Relaxed structures from a DFT study of interstitial H near the interface of SiO2 on the polar faces of GaN

They can include metastable forms and reference structures, such as a clean host or a free molecule. Learned potentials proposed many of the starting structures, and made any amorphous part.

A periodic cell (Ga79H7N75O73Si33, charge +1), relaxed in r2SCAN:
267
Lattice="11.4786 0 0 -0.4415 11.4701 0 0.483 -0.349 25.1699" pbc="T T T"
N 2.278 8.915 0.371
N 8.425 7.223 0.498
N 0.041 6.504 0.635
N 4.579 11.135 0.592
N 9.365 4.199 0.677
N 6.225 4.9 0.744
N 3.17 5.789 0.726
N 5.384 8.02 0.678
N 1.869 0.492 0.825
N 1.001 3.497 0.847
N 10.69 9.585 0.812
N 7.704 10.367 0.834
N 10.301 1.208 0.895
N 7.182 1.942 0.889
N 4.091 2.751 0.964
Ga 1.783 7.152 1.071
Ga 8 5.449 1.241
Ga 10.208 7.763 1.23
Ga 4.054 9.369 1.187
Ga 3.7 0.901 1.321
Ga 11.104 4.765 1.324
Ga 7.172 8.565 1.315
Ga 1.002 10.131 1.295
Ga 6.744 0.128 1.371
Ga 8.964 2.449 1.42
Ga 2.749 4.031 1.423
Ga 4.968 6.219 1.352
Ga 0.546 1.728 1.488
Ga 5.868 3.2 1.516
Ga 9.435 10.911 1.481
H 2.412 6.494 3.088
N 1.71 7.226 3.088
N 8.083 5.506 3.239
N 10.215 7.8 3.225
N 4.082 9.311 3.201
N 6.743 0.126 3.335
N 3.668 0.869 3.311
N 11.155 4.737 3.294
N 5.016 6.248 3.317
N 7.166 8.543 3.272
N 1.001 10.103 3.262
N 0.577 1.7 3.411
N 8.947 2.448 3.377
N 5.866 3.193 3.436
N 2.777 3.955 3.373
N 9.404 10.86 3.406
Ga 0.04 6.535 3.894
Ga 8.487 7.279 3.935
Ga 5.405 8.062 3.937
Ga 2.34 8.886 3.92
Ga 10.726 9.558 3.937
Ga 1.894 0.394 3.963
Ga 10.281 1.179 4.019
Ga 7.196 1.896 4.008
Ga 4.105 2.604 4.005
Ga 0.987 3.485 4.008
Ga 9.387 4.24 3.955
Ga 6.395 4.977 3.983
Ga 7.627 10.322 3.967
Ga 4.545 11.072 3.952
Ga 3.568 5.441 4.184
N 1.895 0.377 5.915
N 7.175 1.911 5.942
N 1 3.459 5.933
N 9.379 4.242 5.905
N 6.312 4.997 5.928
N 0.133 6.518 5.855
N 8.505 7.274 5.896
N 5.426 8.042 5.902
N 2.352 8.819 5.871
N 10.747 9.555 5.889
N 7.634 10.321 5.921
N 4.545 11.081 5.915
N 10.286 1.161 5.963
N 4.079 2.682 5.952
N 3.262 5.729 5.984
Ga 8.941 2.448 6.543
Ga 11.15 4.728 6.541
Ga 1.902 7.039 6.499
Ga 10.271 7.792 6.538
Ga 9.414 10.817 6.548
Ga 6.755 0.123 6.575
Ga 3.652 0.875 6.569
Ga 0.589 1.662 6.576
Ga 5.865 3.206 6.571
Ga 2.737 3.94 6.623
Ga 8.069 5.505 6.603
Ga 5.036 6.282 6.642
Ga 7.195 8.549 6.58
Ga 4.114 9.306 6.581
Ga 1.012 10.076 6.578
N 1.938 7.032 8.421
N 6.766 0.128 8.527
N 3.647 0.889 8.513
N 0.61 1.658 8.526
N 8.925 2.446 8.467
N 5.847 3.22 8.51
N 2.72 3.99 8.535
N 11.148 4.705 8.477
N 10.27 7.787 8.486
N 7.202 8.548 8.539
N 4.132 9.304 8.546
N 1.022 10.08 8.55
N 9.439 10.801 8.493
N 8.039 5.499 8.559
N 5.004 6.265 8.573
Ga 10.271 1.162 9.026
Ga 0.166 6.512 9.008
Ga 7.17 1.936 9.144
Ga 4.061 2.709 9.093
Ga 9.379 4.21 9.142
Ga 4.549 11.119 9.142
Ga 1.911 0.386 9.243
Ga 0.97 3.443 9.217
Ga 3.218 5.763 9.198
Ga 8.519 7.275 9.209
Ga 5.469 8.028 9.235
Ga 2.341 8.784 9.151
Ga 10.751 9.533 9.215
Ga 7.68 10.333 9.177
Ga 6.278 4.968 9.268
N 10.237 1.174 10.899
N 0.233 6.513 10.869
N 3.995 2.749 10.968
N 7.131 1.947 11.087
N 9.363 4.198 11.076
N 3.231 5.757 11.114
N 2.38 8.788 11.095
N 7.747 10.357 11.12
N 4.54 11.141 11.12
N 0.902 3.419 11.228
N 8.516 7.262 11.179
N 5.49 8.047 11.243
N 1.934 0.399 11.29
N 6.224 4.944 11.267
N 10.796 9.478 11.251
Ga 4.131 9.334 11.51
Ga 11.111 4.837 11.62
Ga 6.808 0.15 11.713
Ga 0.434 1.558 11.732
Ga 8.928 2.407 11.677
Ga 10.357 7.585 11.684
Ga 9.543 10.899 11.69
Ga 3.755 1.038 11.765
Ga 5.728 3.107 11.752
Ga 2.723 3.989 11.811
Ga 8.025 5.443 11.783
Ga 1.898 6.992 11.801
Ga 7.281 8.61 11.902
Ga 1.101 10.026 11.923
Ga 4.921 6.258 11.974
O 10.633 6.049 13.057
O 10.975 0.331 13.191
O 4.896 2.034 13.218
H 2.739 3.932 13.334
H 1.678 6.929 13.307
O 6.656 -0.178 13.449
O 8.943 1.983 13.437
O 8.189 5.308 13.57
O 7.425 8.928 13.691
O 1.485 9.772 13.663
O 4.82 6.368 13.792
Si 9.835 0.927 14.265
Si 9.612 5.581 14.253
Si 7.089 10.347 14.414
O 8.516 11.112 14.748
Si 4.977 2.425 14.823
O 6.074 3.64 14.87
O 3.185 8.083 14.894
Si 2.404 9.499 14.945
O 10.154 4.245 14.952
O 3.564 10.65 14.953
Si 3.948 6.674 15.122
O 3.526 2.913 15.339
O 2.833 5.489 15.319
O 9.641 6.83 15.281
O 10.594 1.68 15.474
O 5.458 1.2 15.747
O 0.995 3.503 15.672
O 6.116 10.233 15.718
Si 10.908 3.209 15.935
Si 2.505 4.025 15.93
O 7.386 5.846 16.033
Si 4.754 11.081 15.976
Si 6.791 4.319 16.163
O 1.55 9.565 16.302
Si 8.532 6.953 16.441
O 4.802 6.794 16.534
O 8.195 8.531 16.649
O 7.918 3.3 16.702
O 10.506 9.881 16.842
O 5.632 4.448 17.296
O 10.366 3.365 17.47
O 2.63 4.114 17.515
Si 0.498 9.604 17.499
Si 9.028 9.66 17.48
O 4.237 10.811 17.483
O 8.117 10.984 17.673
Si 5.282 5.941 17.852
O 9.13 6.485 17.871
Si 8.836 3.212 18.046
O 0.52 8.183 18.302
O 0.909 10.814 18.515
O 6.612 6.435 18.687
O 8.594 1.827 18.826
Si 2.752 4.88 18.913
O 4.069 5.831 18.91
Si 4.885 -0.16 19.008
Si 8.018 0.329 18.984
O 9.384 9.204 19.003
O 6.426 0.299 19.133
O 8.37 4.371 19.09
Si 8.146 5.979 19.06
O 1.462 5.815 19.194
O 3.991 1.172 19.27
Si 0.996 7.312 19.585
Si 1.193 -0.118 20.042
O 2.909 3.677 19.962
O 4.042 10.063 19.993
O 2.276 8.059 20.231
O 1.64 1.422 20.268
Si 3.123 2.115 20.272
O 8.148 11.084 20.332
Si 9.435 10.115 20.35
O 8.607 6.629 20.46
O 10.697 11.114 20.479
O 11.246 7.143 20.656
Si 2.876 9.399 20.911
O 1.689 10.488 21.032
Si 9.779 7.379 21.288
O 9.486 8.963 21.474
O 3.951 2.205 21.659
O 5.333 0.046 22.32
O 3.241 8.966 22.448
Si 4.824 1.488 22.789
O 9.673 6.768 22.824
O 5.716 8.967 23.407
O 11.042 4.559 23.483
O 1.101 7.677 23.477
O 6.047 2.238 23.561
O 9.727 2.217 23.615
O 4.874 4.439 23.55
O 8.341 4.428 23.626
O 2.286 5.076 23.563
O 6.96 6.566 23.637
O 1.1 1.245 23.728
Si 2.25 8.757 23.723
O 7.778 -0.236 23.797
Ga 0.689 5.919 23.835
O 4.27 6.905 23.776
O 8.3 8.643 23.814
O 1.588 10.246 23.827
Ga 5.593 10.711 23.757
O 9.905 10.656 23.823
O 3.689 1.055 23.942
Si 8.515 7.059 23.92
Si 9.766 3.763 24.016
Ga 6.584 4.004 23.951
Ga 10.838 0.903 24.081
Si 3.743 5.394 24.079
Si 5.722 7.561 24.068
Si 2.289 0.316 24.23
Si 8.434 10.176 24.228
H 7.636 1.561 25.032
H 1.505 3.088 24.992
H 11.113 9.362 24.965
H 4.654 2.429 25.117

A periodic cell (Ga79H7N75O73Si33, charge +1), relaxed in r2SCAN:
267
Lattice="11.4786 0 0 -0.4415 11.4701 0 0.483 -0.349 25.1699" pbc="T T T"
N 2.284 8.873 0.4
N 8.44 7.211 0.503
N 4.582 11.125 0.594
N 9.364 4.187 0.682
N 6.233 4.886 0.733
N 3.198 5.746 0.692
N 0.064 6.482 0.662
N 5.39 8.014 0.681
N 1.875 0.471 0.834
N 0.998 3.476 0.835
N 10.695 9.572 0.818
N 7.707 10.358 0.837
N 10.3 1.194 0.895
N 7.183 1.932 0.888
N 4.096 2.734 0.957
Ga 1.815 7.077 1.073
Ga 8 5.438 1.249
Ga 10.225 7.749 1.227
Ga 4.061 9.364 1.195
Ga 3.705 0.892 1.334
Ga 11.105 4.739 1.324
Ga 7.179 8.556 1.315
Ga 1.011 10.107 1.302
Ga 6.747 0.12 1.374
Ga 8.963 2.435 1.421
Ga 2.748 4.005 1.419
Ga 4.984 6.202 1.35
Ga 0.547 1.709 1.486
Ga 5.868 3.191 1.515
Ga 9.437 10.899 1.485
H 2.979 7.251 2.845
N 8.058 5.504 3.244
N 2.013 7.111 3.177
N 10.268 7.783 3.229
N 4.077 9.32 3.215
N 6.747 0.128 3.336
N 3.67 0.886 3.32
N 11.155 4.733 3.293
N 4.963 6.255 3.309
N 7.182 8.538 3.272
N 0.999 10.1 3.27
N 0.566 1.687 3.408
N 8.947 2.445 3.376
N 5.861 3.197 3.43
N 2.756 3.952 3.358
N 9.405 10.849 3.409
Ga 0.035 6.497 3.924
Ga 8.497 7.268 3.934
Ga 5.411 8.055 3.934
Ga 1.899 0.405 3.967
Ga 10.276 1.173 4.023
Ga 7.187 1.906 4.007
Ga 4.089 2.657 4.003
Ga 0.988 3.467 3.999
Ga 9.364 4.24 3.956
Ga 6.323 4.997 3.977
Ga 3.276 5.642 4.04
Ga 2.333 8.938 3.986
Ga 10.73 9.56 3.951
Ga 7.625 10.321 3.971
Ga 4.547 11.09 3.958
N 1.891 0.386 5.918
N 7.173 1.919 5.94
N 0.996 3.463 5.925
N 9.376 4.25 5.903
N 6.305 5.006 5.922
N 3.231 5.752 5.932
N 0.143 6.529 5.853
N 8.51 7.28 5.892
N 5.423 8.05 5.898
N 2.346 8.842 5.911
N 10.747 9.563 5.898
N 7.631 10.324 5.923
N 4.544 11.092 5.919
N 10.283 1.165 5.965
N 4.075 2.693 5.95
Ga 8.938 2.455 6.542
Ga 11.149 4.727 6.54
Ga 1.914 7.047 6.519
Ga 10.269 7.802 6.543
Ga 6.754 0.132 6.575
Ga 3.65 0.891 6.567
Ga 0.588 1.672 6.577
Ga 5.858 3.217 6.563
Ga 2.744 3.972 6.59
Ga 8.057 5.511 6.596
Ga 5.001 6.275 6.598
Ga 7.19 8.55 6.578
Ga 4.122 9.319 6.591
Ga 1.004 10.096 6.602
Ga 9.408 10.823 6.553
N 1.931 7.046 8.434
N 6.764 0.136 8.527
N 3.643 0.898 8.512
N 0.607 1.667 8.527
N 8.923 2.454 8.464
N 5.844 3.227 8.504
N 2.717 4.004 8.514
N 11.144 4.716 8.473
N 4.992 6.271 8.547
N 10.268 7.795 8.486
N 7.199 8.554 8.536
N 9.435 10.808 8.497
N 8.035 5.507 8.553
N 4.13 9.314 8.552
N 1.016 10.093 8.565
Ga 10.268 1.171 9.026
Ga 0.162 6.52 9.013
Ga 7.166 1.946 9.141
Ga 4.054 2.723 9.082
Ga 9.374 4.219 9.138
Ga 4.547 11.131 9.143
Ga 1.909 0.399 9.25
Ga 0.973 3.455 9.208
Ga 3.216 5.77 9.193
Ga 8.514 7.281 9.206
Ga 5.464 8.027 9.225
Ga 2.338 8.796 9.159
Ga 10.746 9.541 9.223
Ga 7.675 10.339 9.177
Ga 6.268 4.98 9.252
N 10.233 1.182 10.899
N 0.229 6.521 10.872
N 3.989 2.758 10.959
N 7.127 1.955 11.085
N 9.359 4.206 11.072
N 3.228 5.765 11.11
N 2.377 8.798 11.102
N 7.742 10.365 11.12
N 4.536 11.15 11.12
N 0.899 3.428 11.221
N 8.513 7.269 11.176
N 5.488 8.051 11.235
N 1.931 0.408 11.295
N 6.219 4.953 11.256
N 10.792 9.485 11.255
Ga 4.131 9.341 11.507
Ga 11.107 4.844 11.618
Ga 6.804 0.159 11.712
Ga 0.431 1.569 11.729
Ga 8.923 2.416 11.675
Ga 5.723 3.117 11.741
Ga 10.352 7.591 11.687
Ga 9.538 10.907 11.691
Ga 3.753 1.049 11.764
Ga 2.72 3.998 11.807
Ga 8.019 5.45 11.776
Ga 1.897 6.998 11.801
Ga 7.276 8.616 11.897
Ga 1.097 10.034 11.93
Ga 4.918 6.265 11.969
O 10.627 6.052 13.057
O 10.972 0.339 13.189
O 4.889 2.039 13.211
H 2.734 3.938 13.33
H 1.677 6.93 13.308
O 6.652 -0.172 13.448
O 8.938 1.987 13.435
O 8.181 5.314 13.564
O 7.418 8.932 13.687
O 1.474 9.772 13.671
O 4.815 6.37 13.789
Si 9.604 5.583 14.25
Si 9.83 0.932 14.262
Si 7.085 10.352 14.41
O 8.513 11.115 14.743
Si 4.969 2.426 14.818
O 6.068 3.639 14.868
O 10.144 4.245 14.948
O 3.181 8.082 14.895
Si 2.4 9.498 14.949
O 3.559 10.648 14.955
Si 3.947 6.675 15.122
O 3.517 2.912 15.332
O 2.833 5.489 15.323
O 9.636 6.829 15.281
O 10.588 1.684 15.472
O 5.449 1.201 15.743
O 0.987 3.511 15.67
O 6.113 10.237 15.716
Si 10.901 3.212 15.932
Si 2.5 4.025 15.929
O 7.386 5.838 16.035
Si 4.75 11.082 15.977
Si 6.786 4.312 16.163
O 1.552 9.563 16.31
Si 8.53 6.946 16.444
O 4.803 6.793 16.533
O 7.909 3.288 16.703
O 8.193 8.524 16.657
O 10.507 9.872 16.848
O 5.627 4.444 17.296
O 10.359 3.367 17.468
O 2.625 4.106 17.516
Si 0.497 9.593 17.506
Si 9.029 9.652 17.486
O 4.238 10.81 17.485
O 8.117 10.975 17.678
Si 5.279 5.937 17.851
O 9.128 6.477 17.873
Si 8.83 3.205 18.045
O 0.52 8.17 18.303
O 0.908 10.798 18.53
O 6.609 6.43 18.688
O 8.595 1.82 18.827
Si 2.752 4.87 18.914
O 4.066 5.827 18.908
Si 4.887 -0.169 19.014
Si 8.02 0.322 18.988
O 9.387 9.198 19.009
O 6.428 0.289 19.14
O 8.362 4.363 19.09
Si 8.142 5.971 19.061
O 1.462 5.804 19.203
O 3.993 1.161 19.279
Si 0.995 7.303 19.589
O 2.913 3.668 19.963
O 4.043 10.05 19.996
Si 1.195 -0.129 20.055
O 2.27 8.055 20.239
O 1.639 1.414 20.273
Si 3.122 2.106 20.277
O 8.152 11.08 20.337
Si 9.436 10.106 20.358
O 8.605 6.617 20.463
O 10.702 11.1 20.498
O 11.245 7.136 20.661
Si 2.878 9.39 20.919
O 1.698 10.487 21.049
Si 9.777 7.368 21.29
O 9.48 8.951 21.479
O 3.945 2.193 21.668
O 5.345 0.036 22.314
O 3.244 8.95 22.456
Si 4.824 1.472 22.79
O 9.677 6.756 22.827
O 5.722 8.96 23.407
O 4.905 4.451 23.486
O 11.053 4.549 23.504
O 2.305 5.058 23.543
O 1.109 7.653 23.491
O 6.039 2.225 23.573
O 9.741 2.207 23.615
O 8.35 4.414 23.619
O 6.968 6.557 23.645
O 1.108 1.212 23.729
Si 2.265 8.726 23.737
O 7.785 -0.245 23.798
Ga 0.713 5.896 23.841
O 4.274 6.901 23.778
O 8.305 8.632 23.823
O 9.911 10.641 23.825
Ga 5.598 10.703 23.757
O 3.695 1.023 23.942
Ga 6.593 3.992 23.942
Si 8.523 7.048 23.925
O 1.6 10.212 23.853
Si 9.771 3.751 24.022
Ga 10.844 0.887 24.082
Si 3.766 5.376 24.051
Si 5.729 7.554 24.071
Si 2.296 0.288 24.239
Si 8.438 10.166 24.232
H 7.637 1.55 25.031
H 1.493 3.064 24.981
H 11.12 9.353 24.972
H 4.664 2.406 25.111

A periodic cell (Ga79H7N75O73Si33, charge +1), relaxed in r2SCAN:
267
Lattice="11.4786 0 0 -0.4415 11.4701 0 0.483 -0.349 25.1699" pbc="T T T"
N 2.249 8.815 0.363
N 8.447 7.187 0.491
N 5.424 7.963 0.611
N 4.578 11.067 0.592
N 9.367 4.168 0.684
N 6.242 4.862 0.726
N 3.209 5.726 0.692
N 0.091 6.467 0.683
N 1.884 0.444 0.839
N 0.998 3.457 0.834
N 10.692 9.552 0.818
N 7.709 10.345 0.841
N 10.31 1.175 0.898
N 7.183 1.905 0.895
N 4.101 2.706 0.958
Ga 4.036 9.253 1.003
Ga 8.004 5.42 1.249
Ga 1.848 7.035 1.23
Ga 10.237 7.723 1.237
Ga 3.716 0.861 1.312
Ga 11.107 4.728 1.338
Ga 4.988 6.181 1.339
Ga 7.188 8.533 1.292
Ga 1.012 10.075 1.292
Ga 6.738 0.092 1.359
Ga 8.972 2.42 1.415
Ga 2.75 3.989 1.409
Ga 0.558 1.693 1.49
Ga 5.872 3.176 1.514
Ga 9.443 10.881 1.489
N 4.003 9.101 3.046
H 4.158 10.104 3.041
N 8.048 5.499 3.243
N 1.862 7.028 3.222
N 10.236 7.777 3.231
N 6.767 0.147 3.345
N 3.675 0.908 3.329
N 2.744 3.992 3.347
N 11.136 4.721 3.3
N 4.974 6.248 3.288
N 7.174 8.546 3.257
N 1.011 10.076 3.263
N 0.587 1.674 3.413
N 8.971 2.449 3.372
N 5.862 3.192 3.434
N 9.404 10.849 3.414
Ga 3.197 5.782 3.933
Ga 0.094 6.514 3.895
Ga 8.496 7.264 3.927
Ga 5.43 8.02 3.906
Ga 2.273 8.781 3.917
Ga 10.726 9.54 3.941
Ga 1.9 0.373 3.976
Ga 10.292 1.17 4.024
Ga 7.239 1.96 4.012
Ga 4.057 2.749 4.001
Ga 0.982 3.477 3.991
Ga 9.373 4.255 3.956
Ga 6.309 5.005 3.973
Ga 7.635 10.311 3.981
Ga 5.103 0.053 4.196
N 1.891 0.388 5.925
N 7.172 1.926 5.946
N 4.068 2.706 5.949
N 0.99 3.469 5.921
N 9.365 4.255 5.906
N 6.295 5.013 5.919
N 3.22 5.774 5.879
N 0.118 6.53 5.866
N 8.494 7.287 5.89
N 5.415 8.068 5.869
N 2.348 8.841 5.868
N 10.745 9.563 5.892
N 7.629 10.332 5.932
N 10.28 1.169 5.967
N 4.552 11.14 6.012
Ga 8.944 2.467 6.549
Ga 11.142 4.74 6.534
Ga 1.897 7.045 6.502
Ga 10.262 7.796 6.537
Ga 6.801 0.15 6.638
Ga 3.608 0.935 6.622
Ga 0.583 1.683 6.576
Ga 5.853 3.232 6.568
Ga 2.736 4.013 6.564
Ga 8.047 5.518 6.593
Ga 4.974 6.282 6.569
Ga 7.181 8.553 6.576
Ga 4.103 9.313 6.57
Ga 1.008 10.086 6.584
Ga 9.418 10.824 6.555
N 1.925 7.057 8.425
N 3.634 0.917 8.543
N 0.602 1.675 8.527
N 8.918 2.46 8.47
N 5.839 3.235 8.508
N 2.713 4.02 8.498
N 11.138 4.721 8.473
N 4.984 6.284 8.529
N 10.257 7.804 8.486
N 7.191 8.564 8.535
N 4.124 9.328 8.533
N 9.433 10.815 8.499
N 6.77 0.149 8.563
N 8.028 5.515 8.553
N 1.014 10.099 8.554
Ga 10.264 1.179 9.03
Ga 0.155 6.528 9.004
Ga 4.046 2.748 9.09
Ga 9.37 4.229 9.138
Ga 4.541 11.138 9.149
Ga 7.164 1.966 9.16
Ga 0.97 3.466 9.2
Ga 6.259 4.996 9.247
Ga 3.209 5.784 9.183
Ga 8.508 7.289 9.205
Ga 5.454 8.037 9.216
Ga 2.334 8.803 9.15
Ga 10.745 9.545 9.219
Ga 7.68 10.34 9.193
Ga 1.895 0.403 9.258
N 10.229 1.19 10.903
N 0.223 6.529 10.866
N 3.983 2.773 10.966
N 7.122 1.967 11.099
N 9.354 4.213 11.072
N 3.222 5.776 11.101
N 2.374 8.807 11.093
N 7.741 10.371 11.132
N 4.532 11.158 11.123
N 0.897 3.437 11.218
N 8.507 7.277 11.177
N 5.481 8.061 11.23
N 1.925 0.416 11.298
N 6.213 4.965 11.253
N 10.789 9.492 11.253
Ga 4.125 9.349 11.509
Ga 11.103 4.852 11.613
Ga 6.8 0.168 11.719
Ga 0.427 1.579 11.73
Ga 8.921 2.425 11.683
Ga 5.717 3.131 11.748
Ga 10.347 7.598 11.683
Ga 9.538 10.914 11.696
Ga 3.748 1.059 11.764
Ga 2.712 4.013 11.807
Ga 8.014 5.457 11.775
Ga 1.89 7.008 11.792
Ga 7.269 8.621 11.901
Ga 1.094 10.04 11.927
Ga 4.91 6.274 11.966
O 10.625 6.056 13.055
O 10.969 0.342 13.193
O 4.881 2.039 13.212
H 2.726 3.96 13.331
H 1.674 6.941 13.299
O 8.934 1.989 13.441
O 6.645 -0.169 13.454
O 8.179 5.312 13.561
O 7.406 8.932 13.693
O 1.477 9.776 13.665
O 4.803 6.372 13.787
Si 9.602 5.584 14.248
Si 9.826 0.933 14.266
Si 7.079 10.353 14.415
O 8.509 11.115 14.744
Si 4.962 2.426 14.819
O 6.062 3.639 14.865
O 3.172 8.082 14.899
Si 2.398 9.502 14.946
O 10.141 4.247 14.951
O 3.561 10.648 14.952
Si 3.938 6.675 15.122
O 3.509 2.913 15.329
O 2.825 5.489 15.329
O 9.63 6.831 15.279
O 10.583 1.684 15.477
O 5.442 1.203 15.748
O 0.982 3.511 15.677
O 6.111 10.242 15.724
Si 10.895 3.214 15.936
Si 2.495 4.024 15.933
O 7.379 5.839 16.03
Si 4.745 11.083 15.98
Si 6.781 4.313 16.16
O 1.547 9.578 16.304
Si 8.524 6.946 16.442
O 4.796 6.793 16.532
O 7.904 3.29 16.7
O 8.188 8.523 16.656
O 10.502 9.872 16.841
O 5.622 4.444 17.292
O 10.351 3.366 17.471
O 2.628 4.096 17.519
Si 0.493 9.59 17.499
Si 9.027 9.651 17.484
O 4.228 10.807 17.486
O 8.116 10.975 17.677
Si 5.273 5.937 17.849
O 9.121 6.473 17.87
Si 8.82 3.204 18.045
O 0.522 8.156 18.276
O 0.901 10.786 18.535
O 6.603 6.432 18.683
O 8.581 1.819 18.825
Si 2.752 4.862 18.917
O 4.062 5.822 18.908
Si 4.88 -0.179 19.017
Si 8.014 0.317 18.987
O 9.389 9.198 19.006
O 6.422 0.275 19.139
O 8.351 4.361 19.089
Si 8.135 5.97 19.058
O 1.459 5.794 19.196
O 3.991 1.153 19.289
Si 0.989 7.295 19.57
O 2.918 3.661 19.968
O 4.035 10.039 19.997
Si 1.19 -0.135 20.058
O 2.259 8.053 20.222
O 1.632 1.409 20.27
Si 3.116 2.097 20.284
O 8.148 11.077 20.335
Si 9.432 10.102 20.358
O 8.595 6.619 20.459
O 10.697 11.097 20.503
O 11.231 7.137 20.628
Si 2.867 9.379 20.918
O 1.694 10.484 21.052
Si 9.775 7.364 21.28
O 9.472 8.946 21.477
O 3.929 2.175 21.683
O 5.349 0.02 22.29
O 3.22 8.927 22.455
Si 4.824 1.448 22.788
O 9.69 6.745 22.811
O 1.064 7.628 23.448
O 5.719 8.927 23.371
O 4.901 4.407 23.51
O 11.057 4.542 23.518
O 2.309 5.033 23.542
O 6.045 2.192 23.57
O 9.755 2.186 23.62
O 8.356 4.38 23.611
O 7 6.524 23.576
O 1.122 1.193 23.732
O 4.296 6.861 23.739
Si 2.221 8.687 23.722
Ga 5.61 10.671 23.716
O 7.786 -0.27 23.798
O 8.305 8.611 23.831
O 9.915 10.624 23.826
O 3.711 0.971 23.947
Ga 6.6 3.962 23.938
Ga 0.73 5.878 23.879
Si 8.541 7.025 23.91
O 1.577 10.185 23.857
Si 9.781 3.732 24.025
Si 5.757 7.504 24.005
Ga 10.857 0.868 24.086
Si 3.766 5.352 24.058
Si 2.3 0.256 24.24
Si 8.446 10.146 24.234
H 7.638 1.532 25.038
H 1.485 3.049 24.98
H 11.114 9.33 24.972
H 4.674 2.389 25.113
